Relaxed structures from a DFT study of Ga(NMe2)3 adsorbed on hydroxylated β-Ga2O3(010), with 5.8 terminal OH and 5.8 bridging OH per nm²

They can include metastable forms and reference structures, such as a clean host or a free molecule. Learned potentials proposed many of the starting structures, and made any amorphous part.

A slab (C6Ga49H50N3O88), relaxed in r2SCAN+rVV10 with the first 64 atoms held:
196
Lattice="11.595 0 0 -2.9132 11.8541 0 0 0 36" pbc="T T F"
H 0.086 2.013 5
H 5.877 2.017 5.003
H 3.481 5.823 5.08
H 9.279 5.826 5.08
H 0.776 6.104 5.14
H 6.575 6.106 5.142
H 3.143 9.469 5.338
H 8.938 9.467 5.337
O 2.661 6.245 5.365
O 8.458 6.245 5.366
O -0.102 5.953 5.536
O 5.697 5.956 5.538
O 2.764 10.25 5.752
O 8.56 10.249 5.751
O -0.211 1.915 5.909
O 5.583 1.913 5.912
H -0.789 7.461 6.334
H 5.008 7.463 6.335
H 4.661 0.448 6.402
H 10.461 0.448 6.402
H -1.98 11.414 6.382
H 3.818 11.414 6.382
H 4.384 3.201 6.571
H 10.173 3.206 6.567
Ga 0.117 4.928 7.009
Ga 5.914 4.929 7.009
Ga 2.827 6.977 6.999
Ga 8.624 6.977 7
O 1.466 0.061 7.066
O 7.263 0.061 7.067
O -1.32 7.886 7.054
O 4.476 7.888 7.054
O 1.3 11.826 7.138
O 7.098 11.827 7.137
O 1.547 3.789 7.156
O 7.344 3.789 7.156
O 4.306 3.982 7.152
O 10.102 3.982 7.155
O 1.374 8.075 7.207
O 7.172 8.075 7.207
Ga 1.709 9.922 7.244
Ga 7.506 9.922 7.244
Ga 1.116 1.959 7.26
Ga 6.912 1.959 7.261
Ga 2.921 4.041 8.534
Ga 8.717 4.042 8.535
Ga 4.236 1.048 8.644
Ga 10.034 1.049 8.644
O 2.686 2.036 8.598
O 8.483 2.036 8.598
O 0.06 5.902 8.586
O 5.857 5.903 8.587
O 2.857 5.961 8.554
O 8.654 5.961 8.554
Ga -0.029 7.827 8.558
Ga 5.768 7.827 8.558
O 0.17 9.835 8.603
O 5.967 9.835 8.604
Ga -1.381 10.825 8.586
Ga 4.416 10.825 8.587
O 2.834 9.941 8.747
O 8.632 9.941 8.747
O 0.025 1.931 8.768
O 5.823 1.93 8.769
O 4.151 3.978 10.042
O 9.948 3.981 10.046
O -1.29 7.882 10.039
O 1.54 3.847 10.125
O 7.337 3.852 10.132
Ga -0.034 4.84 10.069
Ga 5.759 4.844 10.073
Ga 2.909 7.011 10.064
Ga 8.691 7.012 10.066
O 4.514 7.888 10.062
O 1.335 8.016 10.141
O 4.281 0.043 10.186
O 10.064 0.041 10.184
Ga 1.329 1.864 10.213
Ga 7.127 1.871 10.22
O 7.125 8.019 10.152
Ga 1.554 9.991 10.214
Ga 7.346 9.985 10.216
O -1.401 11.807 10.156
O 4.393 11.812 10.161
O 2.772 2.047 11.638
Ga 2.976 4.041 11.553
Ga 8.778 4.051 11.556
O 0.061 5.905 11.572
O 5.854 5.912 11.569
O 2.833 5.967 11.577
O 8.622 5.969 11.585
Ga -0.118 7.817 11.559
Ga 5.659 7.825 11.627
O 0.096 9.797 11.65
Ga 4.352 1.067 11.725
Ga 10.138 1.06 11.725
O 0.161 1.909 11.726
O 5.967 1.925 11.739
O 8.567 2.067 11.657
O 5.886 9.803 11.668
Ga -1.483 10.803 11.709
Ga 4.32 10.819 11.721
O 2.714 9.932 11.758
O 8.498 9.937 11.753
O 4.294 3.976 12.969
O 10.085 4.009 12.993
O -1.391 7.853 13.019
O 1.628 3.878 13.122
Ga 0.09 4.879 13.083
Ga 5.856 4.913 13.088
Ga 2.852 6.964 13.115
Ga 8.609 6.984 13.115
O 4.447 7.825 13.124
O 4.274 0.036 13.248
Ga 1.406 1.893 13.228
O 7.42 3.928 13.171
O 7.055 7.947 13.217
O 1.284 7.953 13.192
Ga 1.439 9.965 13.23
Ga 7.218 9.951 13.242
O 10.047 0.036 13.253
Ga 7.19 1.917 13.257
O -1.432 11.827 13.253
O 4.348 11.847 13.266
Ga 3.235 3.948 14.506
Ga 8.993 4.002 14.498
Ga -0.268 7.846 14.522
O 0.022 1.989 14.615
O 2.766 2.141 14.619
O 8.565 2.175 14.628
O 2.755 5.793 14.58
O 0.073 5.935 14.606
O 5.782 5.904 14.648
O 8.649 5.901 14.647
O 0.045 9.703 14.578
O 5.817 9.708 14.607
O 5.811 1.982 14.665
O 8.527 9.931 14.733
Ga 4.206 1.032 14.81
Ga 10.009 1.055 14.798
Ga 5.59 7.827 14.763
O 2.716 9.975 14.803
Ga -1.402 10.806 14.797
Ga 4.408 10.844 14.817
H -0.007 2.752 15.217
H 5.734 2.763 15.248
H 5.31 5.271 15.286
H -0.384 5.459 15.338
H 3.147 6.341 15.296
H 9.192 6.379 15.324
H 8.005 10.376 15.44
H 2.174 10.479 15.481
H 3.256 8.572 15.558
O 3.821 7.797 15.795
O 4.508 4.044 15.871
O 10.284 4.061 15.88
O -1.282 7.551 16.047
O 10.256 0.079 16.297
O 1.501 11.832 16.264
O 4.598 11.593 16.447
H -1.569 8.354 16.493
O -1.243 11.496 16.452
H 0.863 0.094 16.728
H 6.724 0.228 16.714
H 4.239 4.622 16.68
H 0.621 11.674 16.655
H 6.463 11.807 16.694
H 9.969 3.962 16.782
H 6.791 5.609 16.882
N 6.255 7.664 16.867
H 7.811 9.098 16.933
H 8.159 6.739 16.954
H 1.932 6.085 17.103
H 6.179 9.754 17.187
C 7.135 6.56 17.286
C 6.837 8.913 17.392
Ga 4.429 7.489 17.581
H 1.88 8.695 17.725
N 3.871 5.672 17.863
H 2.069 4.582 18.025
C 2.408 5.626 17.974
H 2.598 10.297 17.964
H 7.163 6.491 18.381
C 2.451 9.31 18.428
H 6.992 8.846 18.475
N 3.696 8.665 18.799
H 2.041 6.142 18.872
H 5.534 5.019 18.987
C 4.447 5.057 19.061
H 4.087 4.026 19.163
H 1.814 9.456 19.313
H 4.79 10.434 19.292
C 4.461 9.472 19.721
H 4.176 5.596 19.981
H 5.348 8.937 20.067
H 3.858 9.703 20.61

A slab (C6Ga49H50N3O88), relaxed in r2SCAN+rVV10 with the first 64 atoms held:
196
Lattice="11.595 0 0 -2.9132 11.8541 0 0 0 36" pbc="T T F"
H 0.086 2.013 5
H 5.877 2.017 5.003
H 3.481 5.823 5.08
H 9.279 5.826 5.08
H 0.776 6.104 5.14
H 6.575 6.106 5.142
H 3.143 9.469 5.338
H 8.938 9.467 5.337
O 2.661 6.245 5.365
O 8.458 6.245 5.366
O -0.102 5.953 5.536
O 5.697 5.956 5.538
O 2.764 10.25 5.752
O 8.56 10.249 5.751
O -0.211 1.915 5.909
O 5.583 1.913 5.912
H -0.789 7.461 6.334
H 5.008 7.463 6.335
H 4.661 0.448 6.402
H 10.461 0.448 6.402
H -1.98 11.414 6.382
H 3.818 11.414 6.382
H 4.384 3.201 6.571
H 10.173 3.206 6.567
Ga 0.117 4.928 7.009
Ga 5.914 4.929 7.009
Ga 2.827 6.977 6.999
Ga 8.624 6.977 7
O 1.466 0.061 7.066
O 7.263 0.061 7.067
O -1.32 7.886 7.054
O 4.476 7.888 7.054
O 1.3 11.826 7.138
O 7.098 11.827 7.137
O 1.547 3.789 7.156
O 7.344 3.789 7.156
O 4.306 3.982 7.152
O 10.102 3.982 7.155
O 1.374 8.075 7.207
O 7.172 8.075 7.207
Ga 1.709 9.922 7.244
Ga 7.506 9.922 7.244
Ga 1.116 1.959 7.26
Ga 6.912 1.959 7.261
Ga 2.921 4.041 8.534
Ga 8.717 4.042 8.535
Ga 4.236 1.048 8.644
Ga 10.034 1.049 8.644
O 2.686 2.036 8.598
O 8.483 2.036 8.598
O 0.06 5.902 8.586
O 5.857 5.903 8.587
O 2.857 5.961 8.554
O 8.654 5.961 8.554
Ga -0.029 7.827 8.558
Ga 5.768 7.827 8.558
O 0.17 9.835 8.603
O 5.967 9.835 8.604
Ga -1.381 10.825 8.586
Ga 4.416 10.825 8.587
O 2.834 9.941 8.747
O 8.632 9.941 8.747
O 0.025 1.931 8.768
O 5.823 1.93 8.769
O 4.153 3.984 10.046
O -1.285 7.873 10.046
O 1.543 3.854 10.126
O 7.34 3.861 10.135
O 9.949 3.99 10.052
Ga -0.033 4.851 10.082
Ga 5.762 4.854 10.084
Ga 2.913 7.007 10.069
Ga 8.691 7.008 10.069
O 4.519 7.882 10.072
O 1.335 8.005 10.142
O 7.123 8.009 10.145
O -1.401 11.814 10.149
O 4.389 11.822 10.149
O 4.284 0.041 10.182
O 10.065 0.038 10.181
Ga 1.326 1.872 10.208
Ga 7.128 1.882 10.219
Ga 1.549 9.983 10.211
Ga 7.342 9.976 10.207
O 2.772 2.052 11.627
O 8.568 2.074 11.643
Ga 2.981 4.051 11.555
Ga 8.783 4.062 11.569
O 0.065 5.891 11.602
O 5.842 5.9 11.598
O 2.843 5.974 11.593
O 8.624 5.98 11.597
Ga -0.113 7.803 11.569
Ga 5.662 7.813 11.647
O 0.102 9.789 11.64
Ga 4.356 1.075 11.708
Ga 10.134 1.062 11.716
O 0.154 1.926 11.728
O 5.964 1.947 11.746
O 5.886 9.799 11.654
O 2.714 9.918 11.748
O 8.501 9.922 11.733
Ga -1.481 10.786 11.684
Ga 4.316 10.804 11.687
O 4.285 3.957 12.994
O 10.062 3.999 13.022
O -1.373 7.865 13.034
O 1.632 3.879 13.126
Ga 0.068 4.856 13.124
Ga 5.844 4.899 13.127
Ga 2.856 6.979 13.129
Ga 8.614 7.022 13.115
O 4.292 0.043 13.223
O 10.08 0.033 13.242
Ga 1.429 1.884 13.193
Ga 7.215 1.916 13.24
O 7.411 3.922 13.191
O 4.441 7.853 13.152
O 1.286 7.959 13.206
O 7.039 7.953 13.195
Ga 7.208 9.947 13.214
Ga 1.442 9.973 13.224
O -1.41 11.82 13.213
O 4.385 11.846 13.204
Ga 3.172 3.964 14.5
Ga 8.95 4.021 14.536
Ga -0.245 7.846 14.54
O 2.8 2.127 14.6
O 8.622 2.158 14.581
O 2.738 5.827 14.597
O 0.031 5.912 14.635
O 8.603 5.955 14.639
O 0.06 9.725 14.577
O 5.838 9.723 14.624
O 8.564 9.872 14.649
O 0.112 2.003 14.68
O 5.728 5.905 14.669
Ga 4.251 1.027 14.789
Ga 10.071 1.063 14.778
O 5.915 1.914 14.785
Ga 5.57 7.835 14.803
O 2.731 10.012 14.79
Ga -1.402 10.801 14.756
Ga 4.432 10.876 14.764
H 5.233 5.332 15.333
H 0.662 1.747 15.442
H -0.448 5.469 15.376
H 3.099 6.333 15.356
H 9.106 6.372 15.37
H 8.037 10.148 15.418
H 6.45 1.481 15.498
H 3.234 8.586 15.534
H 2.182 10.503 15.47
O 3.812 7.867 15.884
O 4.276 4.221 15.979
O 9.934 4.305 16.068
O -1.183 7.628 16.104
O 7.414 0.082 16.228
H 4.786 3.443 16.223
O 10.246 0.157 16.335
O -1.426 11.705 16.325
O 1.394 11.823 16.25
H 10.182 3.518 16.559
H 0.501 11.714 16.615
H 9.33 0.072 16.659
H -1.185 8.396 16.68
H 8.275 8.377 16.713
H -2.321 11.741 16.695
H 7.485 5.989 16.821
N 6.261 7.738 16.824
H 7.072 9.68 16.931
H 4.303 11.278 16.966
H 5.78 5.706 17.237
C 7.34 8.66 17.203
C 6.616 6.396 17.341
H 2.786 5.765 17.499
Ga 4.51 8.208 17.643
H 2.144 9.704 17.972
N 4.227 10.027 18.143
H 7.51 8.631 18.287
H 6.852 6.465 18.409
C 3.109 5.797 18.539
C 2.857 10.185 18.646
H 3.77 4.928 18.7
H 6.186 10.58 18.726
H 2.596 11.248 18.691
N 3.734 7.056 18.852
C 5.156 10.673 19.071
H 4.926 11.744 19.141
H 2.218 5.647 19.168
H 2.722 9.746 19.644
H 5.099 10.267 20.092
C 4.095 7.155 20.246
H 4.546 8.126 20.466
H 4.814 6.378 20.56
H 3.211 7.049 20.893

A slab (C6Ga49H50N3O88), relaxed in r2SCAN+rVV10 with the first 64 atoms held:
196
Lattice="11.595 0 0 -2.9132 11.8541 0 0 0 36" pbc="T T F"
H 0.086 2.013 5
H 5.877 2.017 5.003
H 3.481 5.823 5.08
H 9.279 5.826 5.08
H 0.776 6.104 5.14
H 6.575 6.106 5.142
H 3.143 9.469 5.338
H 8.938 9.467 5.337
O 2.661 6.245 5.365
O 8.458 6.245 5.366
O -0.102 5.953 5.536
O 5.697 5.956 5.538
O 2.764 10.25 5.752
O 8.56 10.249 5.751
O -0.211 1.915 5.909
O 5.583 1.913 5.912
H -0.789 7.461 6.334
H 5.008 7.463 6.335
H 4.661 0.448 6.402
H 10.461 0.448 6.402
H -1.98 11.414 6.382
H 3.818 11.414 6.382
H 4.384 3.201 6.571
H 10.173 3.206 6.567
Ga 0.117 4.928 7.009
Ga 5.914 4.929 7.009
Ga 2.827 6.977 6.999
Ga 8.624 6.977 7
O 1.466 0.061 7.066
O 7.263 0.061 7.067
O -1.32 7.886 7.054
O 4.476 7.888 7.054
O 1.3 11.826 7.138
O 7.098 11.827 7.137
O 1.547 3.789 7.156
O 7.344 3.789 7.156
O 4.306 3.982 7.152
O 10.102 3.982 7.155
O 1.374 8.075 7.207
O 7.172 8.075 7.207
Ga 1.709 9.922 7.244
Ga 7.506 9.922 7.244
Ga 1.116 1.959 7.26
Ga 6.912 1.959 7.261
Ga 2.921 4.041 8.534
Ga 8.717 4.042 8.535
Ga 4.236 1.048 8.644
Ga 10.034 1.049 8.644
O 2.686 2.036 8.598
O 8.483 2.036 8.598
O 0.06 5.902 8.586
O 5.857 5.903 8.587
O 2.857 5.961 8.554
O 8.654 5.961 8.554
Ga -0.029 7.827 8.558
Ga 5.768 7.827 8.558
O 0.17 9.835 8.603
O 5.967 9.835 8.604
Ga -1.381 10.825 8.586
Ga 4.416 10.825 8.587
O 2.834 9.941 8.747
O 8.632 9.941 8.747
O 0.025 1.931 8.768
O 5.823 1.93 8.769
O 4.148 3.978 10.043
O 9.947 3.978 10.049
O -1.293 7.882 10.041
O 4.506 7.881 10.04
O 1.54 3.849 10.13
O 7.338 3.845 10.136
Ga -0.037 4.839 10.069
Ga 5.761 4.836 10.068
Ga 2.899 7.004 10.073
Ga 8.695 7.001 10.075
O 1.331 8.017 10.142
O 7.128 8.013 10.136
O 4.275 0.046 10.189
O 10.074 0.048 10.187
Ga 1.331 1.87 10.216
Ga 7.128 1.866 10.223
Ga 1.553 9.991 10.213
Ga 7.344 9.991 10.208
O -1.4 11.815 10.153
O 4.395 11.81 10.163
O 2.776 2.055 11.649
Ga 2.98 4.047 11.559
Ga 8.782 4.041 11.566
O 0.044 5.906 11.569
O 5.855 5.899 11.566
O 2.811 5.966 11.592
O 8.622 5.96 11.597
Ga -0.128 7.819 11.566
Ga 5.675 7.813 11.565
O 5.888 9.8 11.642
Ga 4.352 1.064 11.729
Ga 10.15 1.063 11.731
O 0.172 1.922 11.739
O 8.573 2.058 11.66
O 0.092 9.801 11.656
O 8.507 9.935 11.738
Ga -1.482 10.812 11.704
Ga 4.324 10.816 11.727
O 5.972 1.912 11.75
O 2.707 9.947 11.751
O 4.295 4.007 12.975
O 10.09 4.005 13.005
O 4.39 7.839 13.019
O -1.407 7.854 13.033
Ga 0.083 4.891 13.085
Ga 5.88 4.895 13.091
Ga 2.807 6.957 13.141
Ga 8.604 6.958 13.143
O 7.047 7.936 13.149
O 10.071 0.026 13.247
Ga 1.41 1.905 13.246
O 1.641 3.919 13.154
O 7.436 3.905 13.179
O 1.25 7.945 13.171
Ga 7.236 9.95 13.219
Ga 1.444 9.955 13.228
O 4.266 0.029 13.264
Ga 7.213 1.895 13.268
O -1.435 11.823 13.258
O 4.354 11.825 13.285
Ga 3.239 4.004 14.517
Ga 9.009 3.985 14.523
Ga -0.282 7.843 14.538
Ga 5.504 7.848 14.534
O 0.036 1.97 14.645
O 8.599 2.148 14.628
O 2.781 2.171 14.591
O 0.111 5.944 14.611
O 5.904 5.952 14.61
O 0.07 9.701 14.612
O 5.844 9.69 14.557
O 5.842 1.971 14.678
O 2.863 5.893 14.683
O 8.664 5.885 14.681
O 2.766 9.896 14.717
O 8.536 9.859 14.723
Ga 10.031 1.012 14.82
Ga 4.229 1.068 14.778
Ga -1.42 10.764 14.774
Ga 4.418 10.819 14.845
H 5.645 2.831 15.139
H -0.034 2.754 15.222
H 5.465 5.448 15.342
H -0.339 5.459 15.342
H 3.378 6.385 15.381
H 9.189 6.386 15.369
H 8.011 10.295 15.441
H 2.241 10.038 15.52
O 4.583 4.014 15.805
O 10.331 4.036 15.876
O -1.323 7.521 16.037
O 4.47 7.542 16.038
O 7.368 11.822 16.273
O 4.164 0.279 16.436
O -1.278 11.465 16.434
H -1.678 8.3 16.474
H 4.226 8.322 16.544
O 4.696 11.391 16.503
H 6.473 11.593 16.612
H 0.301 11.852 16.584
H 0.807 0.01 16.734
H 4.313 3.576 16.698
H 10.029 4.007 16.787
H 7.041 0.224 16.974
H 2.05 2.129 17.049
H 6.563 3.102 17.078
H 8.134 2.337 17.369
H 2.015 3.865 17.412
C 7.148 2.544 17.812
C 2.321 2.877 17.796
N 3.759 2.859 18.044
Ga 4.612 1.16 18.197
N 6.492 1.297 18.174
H 0.476 9.914 18.334
H 2.218 10.208 18.5
H 1.729 2.694 18.703
H 7.308 3.2 18.682
H 3.862 4.842 18.761
H 8.225 0.445 19.021
C 1.253 10.332 19.001
C 4.106 3.822 19.087
C 7.189 0.677 19.299
H 5.176 3.787 19.296
N 1.026 11.721 19.336
H -1.11 11.613 19.391
H 3.784 11.604 19.591
H 1.268 9.709 19.907
C 2.672 0.063 20.002
H 3.568 3.637 20.027
H 7.219 1.334 20.181
H 2.54 1.112 20.275
H -0.284 11.332 20.932

A slab (C6Ga49H50N3O88), relaxed in r2SCAN+rVV10 with the first 64 atoms held:
196
Lattice="11.595 0 0 -2.9132 11.8541 0 0 0 36" pbc="T T F"
H 0.086 2.013 5
H 5.877 2.017 5.003
H 3.481 5.823 5.08
H 9.279 5.826 5.08
H 0.776 6.104 5.14
H 6.575 6.106 5.142
H 3.143 9.469 5.338
H 8.938 9.467 5.337
O 2.661 6.245 5.365
O 8.458 6.245 5.366
O -0.102 5.953 5.536
O 5.697 5.956 5.538
O 2.764 10.25 5.752
O 8.56 10.249 5.751
O -0.211 1.915 5.909
O 5.583 1.913 5.912
H -0.789 7.461 6.334
H 5.008 7.463 6.335
H 4.661 0.448 6.402
H 10.461 0.448 6.402
H -1.98 11.414 6.382
H 3.818 11.414 6.382
H 4.384 3.201 6.571
H 10.173 3.206 6.567
Ga 0.117 4.928 7.009
Ga 5.914 4.929 7.009
Ga 2.827 6.977 6.999
Ga 8.624 6.977 7
O 1.466 0.061 7.066
O 7.263 0.061 7.067
O -1.32 7.886 7.054
O 4.476 7.888 7.054
O 1.3 11.826 7.138
O 7.098 11.827 7.137
O 1.547 3.789 7.156
O 7.344 3.789 7.156
O 4.306 3.982 7.152
O 10.102 3.982 7.155
O 1.374 8.075 7.207
O 7.172 8.075 7.207
Ga 1.709 9.922 7.244
Ga 7.506 9.922 7.244
Ga 1.116 1.959 7.26
Ga 6.912 1.959 7.261
Ga 2.921 4.041 8.534
Ga 8.717 4.042 8.535
Ga 4.236 1.048 8.644
Ga 10.034 1.049 8.644
O 2.686 2.036 8.598
O 8.483 2.036 8.598
O 0.06 5.902 8.586
O 5.857 5.903 8.587
O 2.857 5.961 8.554
O 8.654 5.961 8.554
Ga -0.029 7.827 8.558
Ga 5.768 7.827 8.558
O 0.17 9.835 8.603
O 5.967 9.835 8.604
Ga -1.381 10.825 8.586
Ga 4.416 10.825 8.587
O 2.834 9.941 8.747
O 8.632 9.941 8.747
O 0.025 1.931 8.768
O 5.823 1.93 8.769
O 4.147 3.986 10.045
O 9.947 3.979 10.046
O -1.29 7.882 10.039
O 1.54 3.848 10.121
O 7.336 3.854 10.131
Ga -0.035 4.833 10.058
Ga 5.757 4.847 10.074
Ga 2.915 7.001 10.082
Ga 8.689 7.013 10.064
O 4.518 7.884 10.07
O 1.338 8.01 10.146
O 7.128 8.02 10.146
O 4.285 0.039 10.185
O 10.062 0.04 10.185
Ga 1.33 1.861 10.212
Ga 7.126 1.872 10.219
Ga 1.558 9.986 10.217
Ga 7.348 9.983 10.217
O -1.394 11.804 10.157
O 4.39 11.816 10.154
O 2.776 2.046 11.631
Ga 2.97 4.049 11.555
Ga 8.77 4.052 11.55
O 0.067 5.901 11.56
O 5.861 5.915 11.568
O 2.84 5.978 11.611
O 8.627 5.97 11.583
Ga -0.112 7.81 11.55
Ga 5.669 7.826 11.641
Ga 4.355 1.069 11.72
Ga 10.134 1.052 11.731
O 0.156 1.902 11.719
O 5.963 1.941 11.736
O 8.567 2.07 11.657
O 0.104 9.781 11.66
O 5.889 9.803 11.664
Ga -1.473 10.797 11.709
Ga 4.322 10.813 11.705
O 2.717 9.924 11.76
O 8.508 9.933 11.752
O 4.296 3.998 12.966
O 10.072 4.016 12.99
Ga 0.083 4.848 13.044
O -1.363 7.811 13.027
O 1.615 3.853 13.092
Ga 5.864 4.929 13.093
Ga 8.608 6.988 13.111
O 4.461 7.828 13.148
O 4.27 0.038 13.239
O 7.267 0.003 13.23
Ga 1.407 1.884 13.217
O 7.418 3.931 13.178
Ga 2.892 6.948 13.186
O 1.314 7.937 13.248
O 7.065 7.953 13.196
Ga 7.228 9.943 13.244
Ga 1.456 9.968 13.243
O 10.054 0.032 13.264
Ga 7.191 1.921 13.252
O -1.432 11.823 13.25
Ga 3.27 3.927 14.508
Ga 8.991 4.004 14.501
Ga -0.241 7.857 14.519
O 0.014 1.999 14.592
O 2.769 2.136 14.613
O 8.577 2.181 14.626
O 2.71 5.75 14.64
O 0.148 5.876 14.627
O 5.771 5.927 14.642
O 8.658 5.907 14.646
O 0.045 9.712 14.572
O 5.835 9.721 14.605
O 5.824 1.959 14.678
O 8.546 9.893 14.733
Ga 4.207 1.02 14.81
Ga 10.01 1.046 14.816
Ga 5.554 7.849 14.822
O 2.721 10.035 14.81
Ga -1.404 10.809 14.799
Ga 4.426 10.859 14.781
H 1.75 5.795 14.868
H 5.707 2.767 15.227
H 0.058 2.706 15.252
H 5.321 5.288 15.281
H -0.385 5.388 15.319
H 9.199 6.381 15.325
H 8.025 10.321 15.449
H 2.181 10.55 15.491
H 3.24 8.627 15.636
O 4.568 4.002 15.834
O 10.294 4.096 15.88
O 3.868 7.91 15.857
O -1.22 7.511 16.047
O 10.345 0.085 16.31
O 1.482 11.823 16.267
O 4.7 11.755 16.322
H 6.947 0.582 16.467
H -1.498 8.31 16.507
O -1.256 11.506 16.45
H 4.298 4.604 16.636
H 0.823 0.052 16.731
H 0.599 11.663 16.651
H 6.561 11.794 16.718
H 9.974 4.155 16.783
H 6.917 5.643 16.835
N 6.232 7.646 16.863
H 8.198 6.862 16.989
H 7.695 9.166 17.101
H 1.971 5.986 17.206
H 6.015 9.729 17.182
C 7.178 6.602 17.281
C 6.689 8.918 17.453
Ga 4.386 7.358 17.59
H 2.2 4.303 17.73
H 3.688 10.211 17.757
C 2.473 5.349 17.937
N 3.924 5.519 17.852
H 7.174 6.5 18.374
H 6.722 8.851 18.547
H 4.37 3.66 18.731
H 5.662 4.856 18.848
C 3.581 9.877 18.788
C 4.581 4.726 18.89
H 2.074 5.602 18.929
N 3.7 8.444 18.901
H 2.596 10.216 19.143
H 4.341 10.415 19.382
H 4.245 4.976 19.905
H 3.564 6.9 20.315
C 3.499 7.986 20.253
H 2.506 8.28 20.626
H 4.239 8.405 20.957

A slab (C6Ga49H50N3O88), relaxed in r2SCAN+rVV10 with the first 64 atoms held:
196
Lattice="11.595 0 0 -2.9132 11.8541 0 0 0 36" pbc="T T F"
H 0.086 2.013 5
H 5.877 2.017 5.003
H 3.481 5.823 5.08
H 9.279 5.826 5.08
H 0.776 6.104 5.14
H 6.575 6.106 5.142
H 3.143 9.469 5.338
H 8.938 9.467 5.337
O 2.661 6.245 5.365
O 8.458 6.245 5.366
O -0.102 5.953 5.536
O 5.697 5.956 5.538
O 2.764 10.25 5.752
O 8.56 10.249 5.751
O -0.211 1.915 5.909
O 5.583 1.913 5.912
H -0.789 7.461 6.334
H 5.008 7.463 6.335
H 4.661 0.448 6.402
H 10.461 0.448 6.402
H -1.98 11.414 6.382
H 3.818 11.414 6.382
H 4.384 3.201 6.571
H 10.173 3.206 6.567
Ga 0.117 4.928 7.009
Ga 5.914 4.929 7.009
Ga 2.827 6.977 6.999
Ga 8.624 6.977 7
O 1.466 0.061 7.066
O 7.263 0.061 7.067
O -1.32 7.886 7.054
O 4.476 7.888 7.054
O 1.3 11.826 7.138
O 7.098 11.827 7.137
O 1.547 3.789 7.156
O 7.344 3.789 7.156
O 4.306 3.982 7.152
O 10.102 3.982 7.155
O 1.374 8.075 7.207
O 7.172 8.075 7.207
Ga 1.709 9.922 7.244
Ga 7.506 9.922 7.244
Ga 1.116 1.959 7.26
Ga 6.912 1.959 7.261
Ga 2.921 4.041 8.534
Ga 8.717 4.042 8.535
Ga 4.236 1.048 8.644
Ga 10.034 1.049 8.644
O 2.686 2.036 8.598
O 8.483 2.036 8.598
O 0.06 5.902 8.586
O 5.857 5.903 8.587
O 2.857 5.961 8.554
O 8.654 5.961 8.554
Ga -0.029 7.827 8.558
Ga 5.768 7.827 8.558
O 0.17 9.835 8.603
O 5.967 9.835 8.604
Ga -1.381 10.825 8.586
Ga 4.416 10.825 8.587
O 2.834 9.941 8.747
O 8.632 9.941 8.747
O 0.025 1.931 8.768
O 5.823 1.93 8.769
O -1.291 7.876 10.037
O 4.504 7.884 10.039
O 7.344 3.847 10.141
O 1.54 3.852 10.133
O 4.148 3.979 10.052
O 9.957 3.979 10.056
Ga 5.764 4.833 10.067
Ga -0.031 4.86 10.099
Ga 2.897 7.006 10.069
Ga 8.698 6.999 10.072
O 1.329 8.012 10.13
O 7.128 8.01 10.141
O 10.069 0.043 10.181
O 4.272 0.052 10.187
Ga 1.324 1.876 10.216
Ga 7.126 1.876 10.218
Ga 1.545 9.993 10.211
Ga 7.344 9.986 10.207
O -1.41 11.821 10.151
O 4.4 11.82 10.155
Ga 8.819 4.038 11.58
Ga 2.964 4.056 11.56
O 0.027 5.894 11.615
O 5.844 5.902 11.567
O 8.611 5.947 11.588
O 2.815 5.968 11.59
Ga -0.118 7.813 11.565
Ga 5.663 7.818 11.565
O 0.093 9.811 11.631
O 5.884 9.8 11.645
Ga 4.345 1.065 11.73
Ga 10.145 1.057 11.719
O 0.156 1.932 11.744
O 5.968 1.917 11.745
O 2.766 2.064 11.659
O 8.576 2.066 11.661
O 2.707 9.95 11.739
O 8.498 9.944 11.739
Ga -1.48 10.806 11.696
Ga 4.316 10.812 11.704
O 4.275 3.999 13.001
O 4.383 7.841 13.026
O -1.435 7.914 12.983
O 10.082 4.004 13.091
Ga 5.852 4.897 13.084
Ga 2.782 6.971 13.134
Ga 8.609 6.978 13.108
O 1.255 7.983 13.114
O 10.076 0.021 13.237
Ga 1.402 1.917 13.228
O 1.616 3.925 13.179
O 7.403 3.901 13.192
Ga 0.059 4.971 13.229
O 7.04 7.949 13.158
Ga 7.232 9.948 13.219
Ga 1.434 9.951 13.226
O -1.425 11.829 13.238
O 4.268 0.029 13.252
Ga 7.208 1.878 13.252
O 4.364 11.817 13.261
Ga 3.167 4.003 14.501
Ga 8.877 4.037 14.517
Ga -0.336 7.804 14.519
Ga 5.505 7.845 14.533
O 8.615 2.137 14.587
O 2.772 2.159 14.628
O 5.9 5.946 14.612
O 8.669 5.93 14.639
O 0.035 9.676 14.604
O 5.841 9.695 14.589
O 0.093 1.968 14.746
O 5.835 1.954 14.664
O 2.862 5.904 14.673
O 0.061 6.011 14.692
O 2.735 9.894 14.745
Ga 4.211 1.033 14.804
Ga 10.052 1.032 14.782
O 8.528 9.9 14.764
Ga -1.401 10.793 14.771
Ga 4.39 10.796 14.805
H 5.725 2.77 15.191
H 5.434 5.464 15.335
H 9.198 6.478 15.316
H 0.657 1.561 15.44
H 3.402 6.408 15.35
H 7.976 10.36 15.445
H 2.194 10.293 15.464
O 4.517 4.037 15.845
O 4.449 7.526 16.032
O -1.557 7.661 15.953
H 9.423 8.403 15.996
O 4.383 0.011 16.287
O 10.212 0.002 16.271
H -0.117 5.697 16.322
O -1.415 11.834 16.272
O 9.195 3.937 16.408
H 4.065 8.317 16.421
O 4.554 11.536 16.441
H 6.409 11.699 16.639
H 6.649 0.11 16.722
H 8.931 3.043 16.661
H 0.625 3.547 16.667
H 0.598 11.739 16.691
H 4.25 3.929 16.761
H -2.247 11.706 16.752
H 7.543 7.338 16.942
H 1.929 4.709 17.021
H 7.108 5.627 17.052
N -0.021 5.434 17.334
C 0.954 4.331 17.35
C 7.392 6.496 17.648
H 1.48 6.893 17.628
H 10.884 2.149 17.975
Ga 9.743 4.884 18.012
H -0.187 7.431 17.952
C 0.513 6.606 18.054
H 6.535 6.768 18.278
H 1.046 3.923 18.357
N 8.553 6.215 18.454
H 9.249 8.221 18.651
C 10.493 2.232 18.991
H 9.715 1.459 19.096
H 0.654 6.357 19.108
N 9.978 3.553 19.262
C 8.943 7.348 19.256
H -0.287 1.954 19.68
H 9.775 7.096 19.919
H 8.108 7.676 19.891
C 9.346 3.643 20.559
H 8.559 2.882 20.685
H 8.882 4.622 20.69
H 10.069 3.492 21.375
